Relaxed structures: amorphous Sb15Ge13Se72

A learned potential made each cell by melting and quenching, and DFT then relaxed it at 0 K.

A cell of the glass, with its volume free (Ge13Sb14Se70), relaxed in r2SCAN+rVV10:
97
Lattice="14.2964 0 0 0 14.2964 0 0 0 14.2964" pbc="T T T"
Se 0.845 7.303 0.141
Se 10.651 0.779 0.339
Sb 0.308 4.748 0.274
Se 1.999 11.351 0.257
Se 2.708 3.738 0.527
Se 6.122 2.844 0.814
Se 8.268 3.819 1.052
Se 12.03 2.379 1.427
Sb 13.673 9.794 1.437
Ge 2.477 13.376 1.449
Se 12.368 12.077 1.497
Se 6.96 13.187 1.589
Sb 11.941 6.017 1.693
Se 11.291 8.599 1.704
Se 0.601 0.47 1.905
Sb 6.224 6.785 2.331
Se 7.484 9.037 2.323
Ge 6.332 1.026 2.372
Se 3.815 7.792 2.597
Se 4.24 10.112 2.671
Se 14.084 5.897 3.058
Sb 9.079 13.551 3.124
Ge 13.64 13.189 3.184
Se 4.149 1.119 3.41
Se 11.24 3.032 3.518
Se 10.234 5.196 3.539
Se 3.659 13.126 3.522
Se 3.302 4.506 3.81
Se 7.994 1.439 4.017
Se 6.16 10.108 3.972
Se 0.636 11.671 4.469
Se 0.206 3.203 4.644
Se 10.472 10.597 4.576
Se 11.952 14.133 4.647
Se 5.379 4.065 4.748
Se 6.175 6.289 5.014
Se 8.992 7.826 5.344
Se 12.963 8.401 5.299
Se 8.853 12.123 5.359
Se 0.976 1.123 5.605
Se 1.759 4.648 5.613
Se 2.432 7.971 5.673
Se 3.327 10.077 6.091
Sb 12.958 11.046 6.113
Se 5.613 12.731 6.338
Sb 8.636 5.523 6.498
Ge 13.158 0.712 6.554
Ge 0.426 8.123 6.992
Sb 10.76 8.667 6.976
Se 11.93 2.643 7.244
Se 4.583 1.697 7.546
Se 10.998 6.077 7.946
Sb 6.487 11.032 8.145
Ge 4.437 13.718 8.135
Se 4.353 9.597 8.2
Se 0.131 10.044 8.248
Se 2.264 12.825 8.28
Se 3.791 4.921 8.383
Se 0.212 6.155 8.371
Se 7.241 6.481 8.483
Se 13.08 13.534 8.45
Se 9.366 14.143 8.711
Se 0.877 2.327 9.03
Ge 10.602 1.842 9.074
Ge 3.199 2.744 9.183
Se 8.832 3.395 9.213
Se 2.335 6.446 9.372
Ge 0.831 14.281 9.514
Se 9.215 9.01 9.619
Sb 7.379 1.17 9.798
Sb 9.351 6.39 10.047
Se 5.744 12.874 9.994
Se 11.174 9.868 10.601
Se 5.984 8.768 10.66
Se 11.757 1.898 11.168
Se 3.9 2.067 11.346
Se 2.253 9.634 11.32
Se 0.524 13.739 11.784
Se 0.688 4.537 11.863
Se 4.76 5.41 11.929
Sb 0.003 7.733 12.021
Se 8.55 11.643 12.055
Se 7.924 0.737 12.302
Ge 4.22 8.986 12.305
Sb 2.851 12.592 12.372
Ge 2.912 3.989 12.474
Se 11.821 6.631 12.472
Ge 7.184 9.744 12.482
Ge 9.9 1.958 12.694
Sb 10.902 9.021 13.116
Se 13.438 10.097 13.084
Se 9.219 4.184 13.243
Se 8.462 7.904 13.271
Se 4.453 6.984 13.628
Se 5.332 10.551 13.731
Se 9.735 11.379 14.005
Se 3.768 0.152 14.119

A cell of the glass, with its volume free (Ge13Sb16Se74), relaxed in r2SCAN+rVV10:
103
Lattice="14.6174 0 0 0 14.6174 0 0 0 14.6174" pbc="T T T"
Se 13.674 4.531 0.465
Se 7.95 8.514 0.649
Se 1.7 9.032 0.565
Se 4.641 11.312 0.683
Se 9.377 1.437 0.927
Se 1.618 1.032 0.994
Se 2.449 4.964 1.433
Se 8.274 11.748 1.579
Se 14.467 8.307 1.786
Sb 13.826 11.599 1.829
Se 5.777 0.182 2.032
Se 9.483 5.573 1.976
Ge 2.824 10.587 2.064
Ge 6.106 12.461 2.225
Se 12.513 13.79 2.192
Ge 2.084 2.924 2.517
Se 1.504 12.494 2.59
Se 11.084 9.977 2.679
Sb 0.123 5.769 2.879
Ge 9.372 2.367 3.08
Se 7.914 4.253 3.175
Sb 3.542 7.281 3.31
Se 0.057 3.2 3.695
Se 11.533 3.01 3.882
Se 3.918 2.642 4.004
Sb 9.082 11.139 3.969
Se 3.575 9.758 4.125
Se 12.653 6.747 4.199
Se 8.73 0.388 4.273
Se 12.795 10.506 4.313
Se 7.98 8.76 4.355
Se 6.025 12.074 4.556
Se 5.472 6.324 4.731
Sb 12.06 14.405 4.715
Se 1.663 6.508 4.916
Sb 10.855 5.186 5.146
Se 0.009 14.501 5.116
Sb 5.732 0.007 5.303
Se 11.836 12.022 5.829
Se 3.301 13.89 5.903
Sb 2.566 1.803 6.089
Se 0.957 11.005 6.326
Ge 8.96 0.817 6.631
Ge 8.51 8.673 6.653
Ge 5.226 7.307 6.867
Se 8.733 3.152 7.056
Se 14.119 3.508 7.136
Se 10.786 8.118 7.198
Se 4.671 9.527 7.187
Se 8.052 10.889 7.33
Se 14.578 0.032 7.465
Se 11.041 0.27 7.548
Se 12.155 4.883 7.533
Sb 1.948 8.857 7.469
Se 7.195 14.113 7.452
Se 4.689 2.173 7.614
Se 7.421 6.827 7.678
Se 3.546 5.859 7.845
Sb 1.368 12.572 8.314
Se 14.311 7.509 8.461
Se 4.067 0.194 8.882
Sb 10.576 2.925 8.902
Se 0.745 3.581 9.054
Se 11.161 9.543 9.064
Ge 8.097 10.949 9.691
Se 13.854 11.959 9.72
Se 9.493 5.26 9.887
Se 2.553 9.918 9.877
Ge 3.925 6.056 10.179
Se 8.917 13.119 10.29
Se 14.443 1.796 10.408
Se 8.455 1.878 10.527
Se 5.778 7.461 10.648
Se 9.445 9.209 10.626
Se 5.871 11.218 10.566
Ge 14.583 7.177 10.712
Se 4.474 3.861 10.831
Se 5.225 0.528 10.89
Se 7.83 4.027 10.958
Ge 0.601 10.597 11.052
Se 12.99 5.492 11.193
Ge 6.751 13.319 11.258
Se 2.126 6.624 11.678
Se 13.965 8.944 12.197
Se 10.927 0.411 12.474
Se 14.591 2.841 12.508
Se 1.585 11.965 12.805
Se 10.701 3.769 12.936
Sb 4.894 8.395 12.903
Se 12.248 11.587 12.953
Se 7.275 9.523 13.256
Se 1.938 1.669 13.39
Sb 3.863 4.285 13.398
Ge 12.255 5.505 13.499
Se 7.142 13.776 13.525
Se 14.212 12.837 13.765
Se 10.722 13.09 13.79
Sb 4.909 0.344 14.221
Sb 8.665 6.274 14.189
Se 11.063 7.398 14.203
Se 5.812 2.796 14.297
Se 5.39 6.297 14.36
Sb 11.724 1.966 14.487

A cell of the glass, with its volume free (Ge13Sb14Se70), relaxed in r2SCAN+rVV10:
97
Lattice="14.362 0 0 0 14.362 0 0 0 14.362" pbc="T T T"
Se 11.999 12.999 0.013
Se 8.526 3.327 0.111
Se 2.599 4.216 0.19
Ge 7.375 1.352 0.449
Se 5.985 12.395 0.434
Se 13.432 2.61 0.589
Se 5.873 5.644 0.797
Se 11.055 8.961 0.844
Sb 3.57 7.62 1.014
Se 11.009 5.166 1.249
Se 7.803 9.493 1.16
Se 2.146 9.911 1.293
Se 10.38 12.82 1.672
Ge 13.253 8.787 1.76
Sb 8.083 6.952 2.103
Se 0.361 1.785 2.348
Sb 9.811 3.219 2.427
Sb 5.744 9.753 2.635
Ge 5.86 13.355 2.63
Se 7.381 0.802 2.794
Se 13.938 6.735 2.801
Se 14.103 13.899 2.764
Se 3.55 13.968 2.754
Sb 10.609 10.474 3.064
Ge 11.732 6.019 3.341
Se 13.204 10.461 3.416
Se 2.241 4.645 3.623
Se 4.18 3.349 3.682
Se 7.819 4.442 3.699
Sb 11.866 0.142 3.947
Se 6.358 7.603 3.946
Se 6.693 11.736 4.126
Se 10.226 7.592 4.195
Se 3.371 1.236 4.483
Se 11.593 4.146 4.789
Se 11.605 12.351 5.409
Sb 9.152 5.135 5.895
Sb 2.213 6.073 5.876
Se 13.076 1.486 5.962
Se 8.285 9.53 6.002
Se 5.763 0.103 6.427
Se 4.524 8.873 6.387
Se 9.581 13.345 6.447
Se 13.256 7.382 6.549
Se 1.662 13.561 6.534
Se 4.46 11.189 6.584
Sb 6.075 2.802 6.845
Se 14.328 5.332 6.937
Se 2.183 2.571 7.082
Se 8.69 2.761 7.096
Se 6.641 5.994 7.217
Se 13.894 14.065 7.198
Ge 6.673 8.346 7.341
Se 3.472 4.535 7.547
Ge 9.074 11.211 7.485
Se 0.132 10.741 7.908
Se 7.457 14.161 8.121
Sb 3.445 0.692 8.426
Ge 14.08 8.451 8.502
Se 10.991 5.183 8.58
Se 11.028 10.58 8.568
Se 4.042 11.386 8.895
Se 7.415 11.985 9.054
Se 1.928 7.921 9.245
Se 5.334 2.446 9.329
Ge 1.987 10.311 9.284
Se 12.554 1.998 9.634
Se 10.754 7.299 9.556
Se 6.966 8.837 9.624
Sb 7.626 6.336 10.235
Se 1.384 0.394 10.284
Ge 10.756 3.46 10.262
Sb 10.598 12.639 10.251
Se 12.863 7.76 10.47
Se 8.83 2.138 10.645
Se 1.085 4.512 10.89
Se 13.018 12.52 11.149
Se 5.363 5.53 11.251
Ge 13.554 3.22 11.384
Se 4.83 13.381 11.415
Se 1.771 10.864 11.586
Ge 2.461 13.13 11.627
Se 9.633 10.953 11.998
Se 9.993 0.781 12.309
Se 11.695 4.384 12.262
Sb 2.46 2.862 12.361
Se 8.346 7.26 12.614
Sb 12.052 10.79 12.904
Se 0.04 1.571 12.979
Ge 6.094 6.804 13.13
Se 4.719 8.729 13.338
Se 8.212 13.992 13.311
Ge 4.587 13.975 13.699
Se 2.263 13.6 13.97
Se 1.647 6.334 14.104
Se 5.125 1.851 14.196
Se 0.324 9.368 14.307

A cell of the glass, with its volume free (Ge13Sb16Se74), relaxed in r2SCAN+rVV10:
103
Lattice="14.7318 0 0 0 14.7318 0 0 0 14.7318" pbc="T T T"
Sb 1.419 0.777 0.42
Se 13.99 14.084 0.491
Se 8.791 6.794 0.725
Ge 8.407 12.189 0.725
Se 4.72 2.856 1.117
Se 1.193 4.546 1.232
Se 1.857 11.424 1.249
Ge 7.393 4.984 1.33
Se 8.547 2.846 1.446
Se 7.632 10.133 1.513
Se 10.662 12.569 1.463
Se 7.028 13.959 1.498
Se 2.523 13.621 1.85
Sb 11.239 4.381 2.141
Se 4.535 8.608 2.115
Sb 5.294 11.13 2.067
Se 2.724 5.928 2.361
Se 14.727 10.78 2.526
Se 13.967 7.312 2.866
Ge 4.395 4.328 2.99
Se 11.735 2.022 3.127
Se 13.601 5.017 3.276
Se 6.456 5.467 3.443
Sb 8.631 14.452 3.538
Se 7.716 2.194 3.579
Se 11.468 10.005 3.643
Se 4.071 0.872 3.766
Se 10.066 5.205 4.297
Se 13.01 8.479 4.658
Se 0.462 2.314 4.803
Se 9.435 9.768 4.775
Se 4.176 2.883 4.908
Se 2.9 12.204 5.035
Se 14.221 13.634 4.951
Sb 1.819 14.671 4.969
Sb 0.52 11.185 5.09
Se 6.931 13.507 5.216
Sb 11.486 3.306 5.398
Se 5.755 9.72 5.446
Se 2.592 8.633 5.9
Sb 0.277 5.886 6.237
Se 10.79 13.143 6.23
Se 9.363 2.011 6.276
Se 4.973 5.863 6.442
Ge 10.227 10.914 6.736
Se 8.544 7.196 6.771
Ge 6.289 7.881 6.833
Ge 0.927 2.367 7.097
Se 2.451 0.573 7.406
Se 0.842 8.113 7.419
Sb 4.065 10.247 7.428
Sb 8.366 13.575 7.42
Se 12.747 5.825 7.569
Se 12.081 9.703 7.713
Se 1.836 4.444 7.835
Se 6.238 2.437 7.918
Se 5.527 13.056 8.143
Ge 6.083 4.787 8.238
Se 8.422 11.082 8.207
Se 13.718 2.052 8.421
Se 13.883 13.149 8.52
Se 10.12 1.944 8.566
Se 8.158 5.902 8.731
Se 1.194 12.022 8.745
Se 5.462 8.561 8.931
Ge 7.986 2.293 9.528
Sb 13.882 4.424 9.46
Se 11.476 9.61 9.952
Se 10.98 7.273 10.222
Sb 0.357 10.053 10.247
Se 4.794 5.131 10.27
Se 5.582 12.056 10.318
Sb 4.853 14.493 10.528
Se 10.986 12.968 10.581
Ge 13.34 13.284 10.834
Se 7.415 0.412 10.949
Se 2.88 9.992 10.856
Se 11.832 3.912 11.118
Se 8.114 3.962 11.19
Se 4.382 3.069 11.268
Se 13.924 0.745 11.596
Sb 2.925 7.563 11.836
Se 9.34 7.577 11.896
Se 0.815 4.92 12.147
Se 14.405 11.684 12.194
Se 2.231 0.139 12.73
Sb 6.509 2.447 12.712
Ge 13.292 4.509 12.903
Se 5.305 7.816 12.875
Ge 10.431 13.087 12.865
Se 8.219 12.304 13.081
Se 4.57 0.078 13.275
Sb 10.117 5.677 13.477
Se 10.52 0.619 13.642
Ge 12.873 0.771 13.715
Se 2.178 3.989 13.867
Se 12.548 6.507 13.949
Se 1.865 8.264 14.115
Se 4.532 11.3 14.276
Se 11.729 11.666 14.287
Se 5.51 4.719 14.544
Ge 4.086 8.974 14.571
Se 13.312 2.915 14.673

A cell of the glass, with its volume free (Ge13Sb14Se70), relaxed in r2SCAN+rVV10:
97
Lattice="14.4783 0 0 0 14.4783 0 0 0 14.4783" pbc="T T T"
Se 10.854 14.471 0.218
Se 5.536 4.549 0.293
Sb 10.961 7.83 0.319
Se 14.395 9.162 0.305
Se 0.011 0.786 0.7
Se 3.704 7.668 0.788
Se 1.943 3.944 0.94
Se 12.715 2.134 1.341
Sb 5.394 12.074 1.454
Ge 3.701 5.392 1.553
Ge 1.694 8.5 1.716
Se 9.61 10.11 1.795
Se 5.025 1.535 1.905
Se 11.717 11.264 1.866
Se 3.72 14.069 1.974
Se 7.584 13.239 2.219
Se 11.229 13.442 2.401
Se 0.649 6.719 2.823
Se 9.307 5.871 2.971
Se 2.612 10.313 2.966
Ge 6.7 0.645 3.356
Se 8.681 2.024 3.4
Se 0.894 11.872 3.505
Se 12.44 2.086 3.55
Sb 11.788 5.72 3.706
Se 4.166 5.023 3.834
Se 12.195 8.309 3.849
Ge 9.978 9.13 4.028
Se 1.598 1.227 4.388
Se 8.365 7.457 4.432
Se 5.837 10.976 4.417
Sb 2.214 6.361 4.893
Sb 2.678 13.438 4.963
Se 0.514 4.379 5.339
Se 5.697 0.389 5.48
Sb 12.545 11.296 5.476
Se 9.17 2.011 5.682
Se 9.925 10.79 5.685
Se 4.975 8.137 6.005
Sb 3.598 10.358 6.046
Sb 6.762 12.54 6.21
Se 6.442 4.563 6.347
Se 11.56 5.407 6.28
Se 8.753 4.196 6.466
Se 13.808 6.013 6.623
Sb 1.236 1.605 6.962
Se 13.024 1.765 6.967
Se 12.619 12.931 7.449
Se 1.684 13.577 7.378
Se 3.273 5.163 7.848
Se 13.344 10.65 7.836
Se 1.957 8.934 7.938
Se 4.85 11.868 7.869
Ge 3.778 7.498 7.982
Sb 6.84 9.438 8.321
Se 4.53 1.898 8.61
Se 8.574 7.484 8.647
Sb 10.925 8.441 8.685
Sb 5.56 4.261 8.782
Se 8.402 1.797 9.012
Ge 13.005 2.327 9.271
Se 7.557 14.067 9.597
Se 5.323 7.818 9.73
Se 12.164 4.495 9.775
Se 10.603 10.796 9.784
Sb 0.16 5.406 9.925
Se 0.67 2.125 10.163
Se 13.95 7.91 10.328
Ge 5.581 0.739 10.405
Se 11.579 0.72 10.406
Se 6.975 11.137 10.36
Se 0.366 13.091 10.677
Se 3.356 10.839 10.775
Se 8.45 5.058 10.943
Se 3.486 14.326 11.027
Ge 8.445 2.688 11.203
Ge 11.74 7.707 11.243
Se 8.949 10.463 11.43
Se 13.867 11.149 11.607
Ge 13.359 0.022 11.866
Se 3.041 5.191 11.979
Se 2.797 9.039 12.158
Se 6.433 1.991 12.267
Ge 3.897 12.459 12.447
Se 0.75 5.31 12.481
Se 10.365 2.237 12.594
Se 0.098 1.784 12.904
Se 11.55 9.51 12.903
Se 11.778 5.838 12.979
Ge 9.389 5.406 13.075
Ge 1.116 10.396 13.134
Se 6 12.748 13.444
Se 12.298 12.999 13.477
Sb 3.637 3.178 13.572
Se 8.515 7.375 13.988
Se 2.162 12.306 14.1
Se 9.257 3.468 14.416

A cell of the glass, with its volume free (Ge13Sb16Se74), relaxed in r2SCAN+rVV10:
103
Lattice="14.6909 0 0 0 14.6909 0 0 0 14.6909" pbc="T T T"
Se 11.978 4.695 0.343
Se 2.927 8.264 0.348
Se 12.754 0.74 0.736
Se 6.274 6.658 0.669
Se 1.211 11.79 0.922
Se 1.26 4.934 1.446
Se 8.367 2.449 1.542
Ge 4.908 12.683 1.514
Se 11.691 2.637 1.608
Se 6.043 2.93 1.636
Se 6.961 13.878 1.59
Ge 9.071 8.491 1.824
Se 11.17 9.602 1.789
Se 3.407 14.54 1.845
Sb 9.682 11.772 1.853
Se -0.001 0.635 2.105
Se 12.363 6.127 2.104
Se 0.039 6.727 2.166
Se 7.557 10.265 2.152
Ge 5.494 0.808 2.562
Se 4.498 11.156 3.265
Se 1.684 3.474 3.409
Sb 1.925 11.784 3.441
Se 13.333 12.179 3.373
Sb 9.398 3.768 3.525
Se 7.558 5.564 3.504
Se 3.955 6.557 3.515
Se 9.223 7.216 3.822
Se 1.113 9.377 4.028
Ge 13.763 14.413 4.109
Se 14.319 3.605 4.527
Se 9.697 11.928 4.725
Se 5.527 0.646 4.935
Se 11.882 0.914 4.863
Se 3.205 4.829 4.886
Sb 3.442 8.714 4.915
Se 7.851 0.41 5.103
Se 12.158 8.914 5.091
Ge 11.901 11.301 5.114
Se 1.044 14.58 5.457
Sb 14.548 5.992 5.731
Se 8.673 2.488 5.75
Se 11.993 5.298 6.005
Se 7.487 6.925 6.536
Se 2.869 2.446 6.663
Sb 10.857 14.119 6.802
Se 13.6 8.671 6.978
Se 2.787 7.689 7.182
Se 5.701 10.079 7.246
Se 2.038 11.479 7.152
Se 12.601 12.233 7.173
Se 6.329 12.303 7.196
Sb 0.395 1.63 7.358
Se 8.993 8.385 7.602
Sb 3.183 13.713 7.984
Se 0.305 5.142 8.13
Se 3.497 4.159 8.192
Se 5.82 3.684 8.386
Sb 12.412 5.312 8.574
Ge 7.044 5.732 8.555
Se 11.978 0.971 8.746
Sb 3.324 9.838 8.654
Se 6.893 0.499 8.791
Se 12.367 7.919 8.849
Ge 7.267 9.228 8.978
Se 9.15 4.79 9.137
Se 1.141 0.05 9.265
Ge 6.436 12.944 9.696
Se 6.164 7.397 10.067
Se 4.086 12.578 10.131
Se 12.658 13.96 10.229
Se 7.668 10.956 10.493
Se 0.949 7.361 10.638
Se 10.634 12.754 10.596
Se 13.423 10.543 10.797
Ge 6.206 1.157 10.992
Se 3.956 1.805 10.982
Se 0.989 3.714 11.29
Sb 9.569 1.513 11.498
Sb 9.408 5.453 11.691
Se 11.457 7.023 11.769
Ge 0.375 9.251 11.92
Se 6.865 13.83 12.029
Se 11.122 3.555 12.063
Se 2.184 10.766 12.131
Se 7.417 2.802 12.192
Se 4.173 5.658 12.343
Sb 1.607 5.837 12.639
Se 10.239 9.152 12.678
Ge 12.369 10.2 12.906
Se 1.087 0.051 12.951
Ge 10.421 12.949 12.976
Sb 3.599 0.642 13.294
Sb 4.971 7.88 13.451
Sb 0.533 2.498 13.59
Se 8.884 11.361 13.738
Se 10.063 0.434 13.819
Se 13.949 8.76 13.955
Se 12.44 12.281 14.046
Se 4.852 11.656 14.089
Ge 2.773 10.543 14.402
Se 2.932 2.873 14.552
Se 8.47 7.112 14.645
